Relaxed structures: Fm-3m Ag(100) on P21/c Pd7Se2(10-1)

13 cells of Ag(100) on 2 of Pd7Se2(10-1), with [05-1] along [101]; the film is strained by +3.1% and +2.4% in the plane and −3.8% along its normal. The learned potential PET-MAD placed the film on the substrate, for up to three pairs of terminations. DFT then relaxed up to 6 Å on each side of the interface, with the rest of the substrate held and the rest of the film rigid, and the same atoms of each slab alone.

The interface (Ag78Pd70Se20), relaxed in r2SCAN+rVV10:
168
Lattice="0 10.6619 0 -10.7283 0 0 0 0 35.84" pbc="T T F"
Se -6.822 5.776 6.551
Se -1.458 5.776 6.551
Pd -6.176 0.146 7.13
Pd -0.812 0.146 7.13
Pd -5.804 3.083 7.116
Pd -0.44 3.083 7.116
Pd -8.687 7.183 7.305
Pd -3.323 7.183 7.305
Pd -8.442 4.171 7.41
Pd -3.078 4.171 7.41
Se -9.392 9.567 7.357
Se -4.028 9.567 7.357
Pd -5.998 8.039 7.51
Pd -0.633 8.039 7.51
Pd -8.728 1.359 7.693
Pd -3.363 1.359 7.693
Pd -10.639 5.479 8.403
Pd -5.274 5.479 8.403
Se -6.604 1.714 8.928
Se -1.24 1.714 8.928
Pd -7.774 9.523 9.239
Pd -2.41 9.523 9.239
Pd -9.876 2.971 9.605
Pd -4.512 2.971 9.605
Pd -7.422 6.739 9.625
Pd -2.058 6.739 9.625
Pd -10.397 10.627 9.733
Pd -5.033 10.627 9.733
Pd -7.192 3.954 9.856
Pd -1.828 3.954 9.856
Pd -10.085 7.828 10.079
Pd -4.721 7.828 10.079
Se -9.258 5.247 10.404
Se -3.894 5.247 10.404
Pd -8.07 1.372 10.866
Pd -2.705 1.372 10.866
Se -6.776 8.417 11.332
Se -1.412 8.417 11.332
Pd -5.895 5.654 11.783
Pd -0.531 5.654 11.783
Pd -5.797 2.803 11.976
Pd -0.433 2.803 11.976
Pd -8.889 9.56 11.978
Pd -3.524 9.56 11.978
Pd -8.479 6.715 12.276
Pd -3.115 6.715 12.276
Pd -6.206 10.62 12.274
Pd -0.842 10.62 12.274
Pd -8.577 3.864 12.47
Pd -3.213 3.864 12.47
Se -9.529 1.172 12.786
Se -4.112 1.175 12.817
Pd -5.427 8.013 13.356
Pd -0.005 8.049 13.358
Se -6.568 4.422 13.848
Se -1.175 4.378 13.795
Pd -7.539 1.617 14.097
Pd -2.123 1.452 14.247
Pd -7.753 9.253 14.379
Pd -2.231 9.359 14.41
Pd -9.919 5.614 14.525
Pd -4.988 2.62 14.617
Pd -4.565 5.582 14.573
Pd -10.343 2.688 14.679
Pd -1.86 6.606 14.791
Pd -10.236 10.511 14.829
Pd -4.771 10.393 14.908
Pd -7.269 6.608 14.966
Se -3.947 7.854 15.326
Pd -2.708 3.832 15.55
Se -9.504 7.82 15.599
Pd -8.084 3.992 15.675
Se -6.949 0.152 16.027
Se -1.505 10.625 16.421
Pd -3.488 1.385 16.819
Pd -8.818 1.473 16.763
Pd -6.268 2.402 16.943
Pd -0.733 5.021 16.894
Pd -0.86 2.209 17.088
Pd -3.233 6.073 17.231
Pd -5.474 7.718 17.187
Pd -6.194 5.152 17.289
Pd -7.854 8.805 17.278
Pd -0.743 7.682 17.352
Se -9.626 3.673 17.533
Se -4.217 3.692 17.458
Pd -8.854 6.187 17.482
Pd -3.117 9.159 17.569
Pd -10.205 10.096 17.659
Pd -5.523 10.571 17.889
Ag -7.837 0.003 19.394
Ag -1.971 3.359 19.357
Ag -6.904 6.748 19.432
Ag -3.486 0.747 19.537
Ag -10.238 1.569 19.478
Ag -8.115 4.198 19.525
Ag -0.264 5.78 19.486
Ag -9.43 8.149 19.483
Ag -5.983 2.338 19.612
Ag -4.488 5.112 19.647
Ag -2.657 7.307 19.583
Ag -1.209 9.721 19.63
Ag -5.053 8.79 19.718
Ag -5.634 0.322 21.43
Ag -1.486 1.266 21.441
Ag -8.125 2.02 21.413
Ag -3.924 2.855 21.449
Ag -10.544 3.68 21.364
Ag -8.907 6.13 21.443
Ag -7.318 8.63 21.446
Ag -9.773 10.229 21.433
Ag -2.289 5.264 21.47
Ag -0.644 7.733 21.532
Ag -6.397 4.5 21.563
Ag -4.797 6.921 21.64
Ag -3.126 9.405 21.586
Ag -3.555 0.82 23.405
Ag -10.15 1.627 23.383
Ag -6.034 2.394 23.382
Ag -1.871 3.251 23.411
Ag -8.512 4.059 23.387
Ag -4.348 4.854 23.442
Ag -0.229 5.683 23.401
Ag -6.896 6.549 23.432
Ag -2.696 7.334 23.442
Ag -9.327 8.185 23.405
Ag -5.237 9.014 23.425
Ag -1.059 9.844 23.41
Ag -7.702 10.649 23.391
Ag -5.614 0.381 25.343
Ag -1.488 1.201 25.343
Ag -8.089 2.021 25.343
Ag -3.963 2.842 25.343
Ag -10.565 3.662 25.343
Ag -6.439 4.482 25.343
Ag -2.313 5.302 25.343
Ag -8.915 6.122 25.343
Ag -4.788 6.942 25.343
Ag -0.662 7.763 25.343
Ag -7.264 8.583 25.343
Ag -3.138 9.403 25.343
Ag -9.74 10.223 25.343
Ag -3.554 0.79 27.316
Ag -10.156 1.611 27.316
Ag -6.029 2.431 27.316
Ag -1.903 3.251 27.316
Ag -8.505 4.071 27.316
Ag -4.379 4.891 27.316
Ag -0.253 5.711 27.316
Ag -6.855 6.532 27.316
Ag -2.728 7.352 27.316
Ag -9.331 8.172 27.316
Ag -5.204 8.992 27.316
Ag -1.078 9.812 27.316
Ag -7.68 10.632 27.316
Ag -5.618 0.383 29.237
Ag -1.492 1.203 29.237
Ag -8.094 2.023 29.237
Ag -3.967 2.843 29.237
Ag -10.569 3.663 29.237
Ag -6.443 4.483 29.237
Ag -2.317 5.303 29.237
Ag -8.919 6.123 29.237
Ag -4.793 6.944 29.237
Ag -0.666 7.764 29.237
Ag -7.268 8.584 29.237
Ag -3.142 9.404 29.237
Ag -9.744 10.224 29.237

The strained slab of Fm-3m Ag(100) alone (Ag78), relaxed in r2SCAN+rVV10:
78
Lattice="0 10.6619 0 -10.7283 0 0 0 0 23.04" pbc="T T F"
Ag -3.567 0.793 6.715
Ag -10.169 1.613 6.715
Ag -6.042 2.433 6.715
Ag -1.916 3.253 6.715
Ag -8.518 4.073 6.715
Ag -4.392 4.893 6.715
Ag -0.266 5.713 6.715
Ag -6.868 6.534 6.715
Ag -2.741 7.354 6.715
Ag -9.344 8.174 6.715
Ag -5.217 8.994 6.715
Ag -1.091 9.814 6.715
Ag -7.693 10.634 6.715
Ag -5.629 0.382 8.62
Ag -1.503 1.202 8.62
Ag -8.105 2.022 8.62
Ag -3.979 2.843 8.62
Ag -10.581 3.663 8.62
Ag -6.455 4.483 8.62
Ag -2.328 5.303 8.62
Ag -8.93 6.123 8.62
Ag -4.804 6.943 8.62
Ag -0.678 7.763 8.62
Ag -7.28 8.584 8.62
Ag -3.154 9.404 8.62
Ag -9.756 10.224 8.62
Ag -3.566 0.792 10.559
Ag -10.168 1.612 10.559
Ag -6.041 2.432 10.559
Ag -1.915 3.252 10.559
Ag -8.517 4.072 10.559
Ag -4.391 4.892 10.559
Ag -0.265 5.713 10.559
Ag -6.867 6.533 10.559
Ag -2.74 7.353 10.559
Ag -9.342 8.173 10.559
Ag -5.216 8.993 10.559
Ag -1.09 9.813 10.559
Ag -7.692 10.633 10.559
Ag -5.628 0.381 12.499
Ag -1.502 1.202 12.499
Ag -8.104 2.022 12.499
Ag -3.978 2.842 12.499
Ag -10.58 3.662 12.499
Ag -6.453 4.482 12.499
Ag -2.327 5.302 12.499
Ag -8.929 6.122 12.499
Ag -4.803 6.942 12.499
Ag -0.677 7.763 12.499
Ag -7.279 8.583 12.499
Ag -3.152 9.403 12.499
Ag -9.754 10.223 12.499
Ag -3.568 0.791 14.471
Ag -10.17 1.611 14.471
Ag -6.044 2.431 14.471
Ag -1.918 3.251 14.471
Ag -8.52 4.071 14.471
Ag -4.393 4.891 14.471
Ag -0.267 5.712 14.471
Ag -6.869 6.532 14.471
Ag -2.743 7.352 14.471
Ag -9.345 8.172 14.471
Ag -5.219 8.992 14.471
Ag -1.092 9.812 14.471
Ag -7.694 10.632 14.471
Ag -5.632 0.383 16.393
Ag -1.506 1.203 16.393
Ag -8.108 2.023 16.393
Ag -3.982 2.843 16.393
Ag -10.584 3.663 16.393
Ag -6.457 4.483 16.393
Ag -2.331 5.303 16.393
Ag -8.933 6.124 16.393
Ag -4.807 6.944 16.393
Ag -0.681 7.764 16.393
Ag -7.283 8.584 16.393
Ag -3.156 9.404 16.393
Ag -9.758 10.224 16.393

The interface (Ag78Pd70Se20), relaxed in r2SCAN+rVV10:
168
Lattice="0 10.6619 0 -10.7283 0 0 0 0 35.84" pbc="T T F"
Pd -8.044 9.741 6.539
Pd -2.68 9.741 6.539
Se -6.8 5.551 6.678
Se -1.436 5.551 6.678
Pd -5.691 0.225 7.319
Pd -0.327 0.225 7.319
Pd -5.83 3.059 7.297
Pd -0.465 3.059 7.297
Pd -8.774 6.923 7.377
Pd -3.41 6.923 7.377
Pd -6.194 7.893 7.513
Pd -0.83 7.893 7.513
Pd -8.524 4.13 7.596
Pd -3.16 4.13 7.596
Pd -8.63 1.439 7.88
Pd -3.266 1.439 7.88
Se -9.595 9.102 8.157
Se -4.231 9.102 8.157
Pd -10.71 5.46 8.655
Pd -5.345 5.46 8.655
Se -6.592 1.667 9.139
Se -1.228 1.667 9.139
Pd -7.504 9.672 9.52
Pd -2.14 9.672 9.52
Pd -9.894 2.951 9.813
Pd -4.529 2.951 9.813
Pd -7.52 6.809 9.802
Pd -2.156 6.809 9.802
Pd -10.252 0.069 10.039
Pd -4.888 0.069 10.039
Pd -7.209 3.951 10.049
Pd -1.845 3.951 10.049
Pd -10.149 7.844 10.297
Pd -4.785 7.844 10.297
Se -9.266 5.215 10.618
Se -3.902 5.215 10.618
Pd -8.036 1.434 11.135
Pd -2.671 1.434 11.135
Se -6.823 8.343 11.635
Se -1.459 8.343 11.635
Pd -5.895 5.654 12.009
Pd -0.531 5.654 12.009
Pd -5.797 2.803 12.203
Pd -0.433 2.803 12.203
Pd -8.889 9.56 12.205
Pd -3.524 9.56 12.205
Pd -8.479 6.715 12.502
Pd -3.115 6.715 12.502
Pd -6.206 10.62 12.501
Pd -0.842 10.62 12.501
Pd -8.526 3.895 12.657
Pd -3.248 3.88 12.719
Se -9.478 1.121 13.059
Se -4.119 1.191 13.109
Pd -5.423 8.054 13.624
Pd -0.029 8.1 13.612
Se -1.184 4.395 14.001
Se -6.566 4.391 14.068
Pd -7.479 1.635 14.398
Pd -2.066 1.618 14.364
Pd -7.715 9.434 14.606
Pd -2.312 9.491 14.706
Pd -10.091 2.81 14.779
Pd -9.872 5.541 14.752
Pd -4.526 5.601 14.776
Pd -4.981 2.708 15.043
Pd -1.876 6.607 14.979
Pd -10.4 0.006 15.087
Pd -5.013 10.566 15.074
Pd -7.193 6.531 15.169
Se -9.298 7.764 15.544
Se -3.946 7.915 15.612
Pd -2.594 3.918 15.851
Pd -7.271 3.842 16.398
Se -6.868 10.2 16.753
Pd -3.245 1.129 16.869
Se -1.347 10.165 16.918
Pd -8.668 1.439 16.964
Se -9.666 3.752 16.994
Pd -0.661 1.914 17.071
Pd -0.581 7.775 17.164
Pd -9.236 9.511 17.292
Se -4.278 3.375 17.456
Pd -5.477 5.532 17.51
Pd -9.048 6.122 17.531
Pd -5.974 1.6 17.599
Pd -3.018 6.791 17.604
Pd -4.513 9.374 17.631
Pd -0.993 4.907 17.686
Pd -6.879 7.845 17.693
Ag -10.524 0.252 19.337
Ag -2.337 9.025 19.379
Ag -4.011 0.834 19.506
Ag -1.599 2.621 19.487
Ag -8.095 1.799 19.58
Ag -3.185 4.992 19.592
Ag -7.299 5.81 19.601
Ag -4.868 7.418 19.578
Ag -8.989 8.183 19.586
Ag -6.53 9.961 19.572
Ag -5.782 3.458 19.68
Ag -9.776 4.245 19.662
Ag -0.697 6.69 19.66
Ag -1.927 0.493 21.371
Ag -0.311 8.799 21.432
Ag -4.398 9.513 21.435
Ag -8.602 10.354 21.438
Ag -6.061 1.313 21.492
Ag -10.239 2.132 21.458
Ag -3.607 2.929 21.487
Ag -1.152 4.593 21.517
Ag -2.784 7.097 21.479
Ag -6.903 7.908 21.501
Ag -7.763 3.793 21.58
Ag -5.242 5.443 21.55
Ag -9.37 6.251 21.566
Ag -10.634 0.111 23.417
Ag -4.001 0.891 23.406
Ag -8.156 1.712 23.419
Ag -1.555 2.53 23.413
Ag -5.661 3.362 23.428
Ag -9.826 4.186 23.436
Ag -3.186 5.023 23.428
Ag -0.727 6.692 23.406
Ag -4.831 7.505 23.422
Ag -8.98 8.328 23.414
Ag -2.359 9.139 23.401
Ag -6.495 9.945 23.399
Ag -7.309 5.86 23.453
Ag -1.957 0.51 25.353
Ag -6.083 1.331 25.353
Ag -10.209 2.151 25.353
Ag -3.607 2.971 25.353
Ag -7.734 3.791 25.353
Ag -1.131 4.611 25.353
Ag -5.258 5.431 25.353
Ag -9.384 6.252 25.353
Ag -2.782 7.072 25.353
Ag -6.908 7.892 25.353
Ag -0.306 8.712 25.353
Ag -4.433 9.532 25.353
Ag -8.559 10.352 25.353
Ag -10.619 0.1 27.326
Ag -4.017 0.92 27.326
Ag -8.143 1.74 27.326
Ag -1.541 2.56 27.326
Ag -5.667 3.38 27.326
Ag -9.794 4.2 27.326
Ag -3.192 5.021 27.326
Ag -7.318 5.841 27.326
Ag -0.716 6.661 27.326
Ag -4.842 7.481 27.326
Ag -8.968 8.301 27.326
Ag -2.366 9.121 27.326
Ag -6.493 9.941 27.326
Ag -1.953 0.512 29.247
Ag -6.079 1.332 29.247
Ag -10.205 2.152 29.247
Ag -3.603 2.972 29.247
Ag -7.729 3.792 29.247
Ag -1.127 4.613 29.247
Ag -5.254 5.433 29.247
Ag -9.38 6.253 29.247
Ag -2.778 7.073 29.247
Ag -6.904 7.893 29.247
Ag -0.302 8.713 29.247
Ag -4.428 9.534 29.247
Ag -8.555 10.354 29.247

The interface (Ag78Pd70Se20), relaxed in r2SCAN+rVV10:
168
Lattice="0 10.6619 0 -10.7283 0 0 0 0 35.84" pbc="T T F"
Se -9.29 9.539 6.638
Se -3.926 9.539 6.638
Pd -6.073 0.18 6.678
Pd -0.709 0.18 6.678
Pd -5.782 3.104 6.69
Pd -0.418 3.104 6.69
Pd -8.637 7.218 6.911
Pd -3.273 7.218 6.911
Pd -8.212 4.516 7.068
Pd -2.848 4.516 7.068
Pd -5.922 8.153 7.23
Pd -0.558 8.153 7.23
Pd -8.739 1.301 7.284
Pd -3.375 1.301 7.284
Pd -10.672 5.524 7.806
Pd -5.308 5.524 7.806
Se -6.617 1.747 8.448
Se -1.252 1.747 8.448
Pd -7.887 9.486 8.701
Pd -2.523 9.486 8.701
Pd -9.839 3.053 9.109
Pd -4.475 3.053 9.109
Pd -7.359 6.68 9.126
Pd -1.995 6.68 9.126
Pd -10.435 0.003 9.297
Pd -5.071 0.003 9.297
Pd -7.155 3.958 9.431
Pd -1.791 3.958 9.431
Pd -10.057 7.8 9.63
Pd -4.693 7.8 9.63
Se -9.291 5.308 9.837
Se -3.927 5.308 9.837
Pd -8.089 1.37 10.376
Pd -2.724 1.37 10.376
Se -6.787 8.435 10.802
Se -1.423 8.435 10.802
Pd -5.869 5.641 11.356
Pd -0.505 5.641 11.356
Pd -5.797 2.803 11.484
Pd -0.433 2.803 11.484
Pd -8.889 9.56 11.486
Pd -3.524 9.56 11.486
Pd -8.479 6.715 11.784
Pd -3.115 6.715 11.784
Pd -6.206 10.62 11.782
Pd -0.842 10.62 11.782
Pd -8.577 3.864 11.977
Pd -3.213 3.864 11.977
Se -9.505 1.175 12.351
Se -4.141 1.175 12.351
Pd -0.035 8.045 12.747
Pd -5.395 8.071 12.797
Se -6.549 4.309 13.364
Se -1.218 4.251 13.377
Pd -7.537 1.758 13.609
Pd -2.151 1.432 13.864
Pd -2.18 9.347 13.911
Pd -7.557 9.59 13.915
Pd -9.894 5.51 13.977
Pd -4.481 5.491 14.01
Pd -4.952 2.62 14.244
Pd -7.036 6.529 14.34
Pd -1.775 6.502 14.257
Pd -10.339 2.564 14.359
Se -9.073 7.803 14.387
Pd -4.76 10.493 14.504
Se -3.866 7.792 14.619
Pd -10.331 10.435 14.573
Pd -2.703 3.816 15.247
Pd -8.064 4.035 15.251
Se -6.84 0.624 15.636
Se -1.846 0.003 16.002
Pd -5.721 8.375 16.016
Pd -10.678 7.89 16.096
Pd -8.299 9.521 16.622
Pd -3.721 1.407 16.701
Pd -6.196 2.725 16.705
Se -9.915 3.707 16.748
Pd -1.057 2.185 16.807
Pd -1.035 5.289 16.766
Pd -3.724 6.32 16.751
Pd -6.296 5.447 16.97
Pd -8.749 1.612 17.159
Se -4.119 3.897 17.225
Pd -9.136 5.945 17.404
Pd -10.693 10.269 17.492
Se -7.303 7.556 17.64
Pd -3.559 9.301 17.574
Se -1.726 7.518 17.662
Pd -5.987 0.045 17.782
Ag -2.376 3.068 19.235
Ag -9.904 8.037 19.238
Ag -8.336 10.471 19.32
Ag -10.716 1.507 19.404
Ag -6.631 2.229 19.381
Ag -8.994 3.815 19.382
Ag -3.988 0.671 19.458
Ag -5.033 4.695 19.545
Ag -0.696 5.488 19.461
Ag -5.683 8.677 19.512
Ag -3.427 7.051 19.576
Ag -1.649 9.682 19.561
Ag -7.422 6.114 19.727
Ag -6.184 0.166 21.282
Ag -10.277 10.006 21.345
Ag -2.008 1.075 21.39
Ag -8.654 1.783 21.37
Ag -4.499 2.62 21.375
Ag -0.382 3.458 21.371
Ag -2.829 5.014 21.372
Ag -9.523 5.911 21.433
Ag -1.194 7.543 21.382
Ag -7.869 8.402 21.352
Ag -3.705 9.215 21.409
Ag -7.007 4.135 21.497
Ag -5.354 6.698 21.516
Ag -4.106 0.576 23.314
Ag -10.693 1.382 23.324
Ag -6.569 2.143 23.34
Ag -9.08 3.831 23.346
Ag -0.818 5.491 23.339
Ag -7.436 6.311 23.322
Ag -3.258 7.134 23.319
Ag -9.889 7.972 23.331
Ag -5.778 8.802 23.318
Ag -1.63 9.616 23.297
Ag -8.229 10.412 23.311
Ag -2.448 3.028 23.351
Ag -4.915 4.641 23.35
Ag -6.171 0.157 25.263
Ag -2.044 0.977 25.263
Ag -8.646 1.797 25.263
Ag -4.52 2.617 25.263
Ag -0.394 3.437 25.263
Ag -6.996 4.257 25.263
Ag -2.869 5.077 25.263
Ag -9.472 5.897 25.263
Ag -5.345 6.718 25.263
Ag -1.219 7.538 25.263
Ag -7.821 8.358 25.263
Ag -3.695 9.178 25.263
Ag -10.297 9.998 25.263
Ag -4.111 0.566 27.235
Ag -10.713 1.386 27.235
Ag -6.586 2.206 27.235
Ag -2.46 3.026 27.235
Ag -9.062 3.846 27.235
Ag -4.936 4.667 27.235
Ag -0.81 5.487 27.235
Ag -7.412 6.307 27.235
Ag -3.285 7.127 27.235
Ag -9.887 7.947 27.235
Ag -5.761 8.767 27.235
Ag -1.635 9.587 27.235
Ag -8.237 10.408 27.235
Ag -6.175 0.158 29.157
Ag -2.048 0.978 29.157
Ag -8.65 1.798 29.157
Ag -4.524 2.618 29.157
Ag -0.398 3.438 29.157
Ag -7 4.259 29.157
Ag -2.874 5.079 29.157
Ag -9.476 5.899 29.157
Ag -5.349 6.719 29.157
Ag -1.223 7.539 29.157
Ag -7.825 8.359 29.157
Ag -3.699 9.18 29.157
Ag -10.301 10 29.157
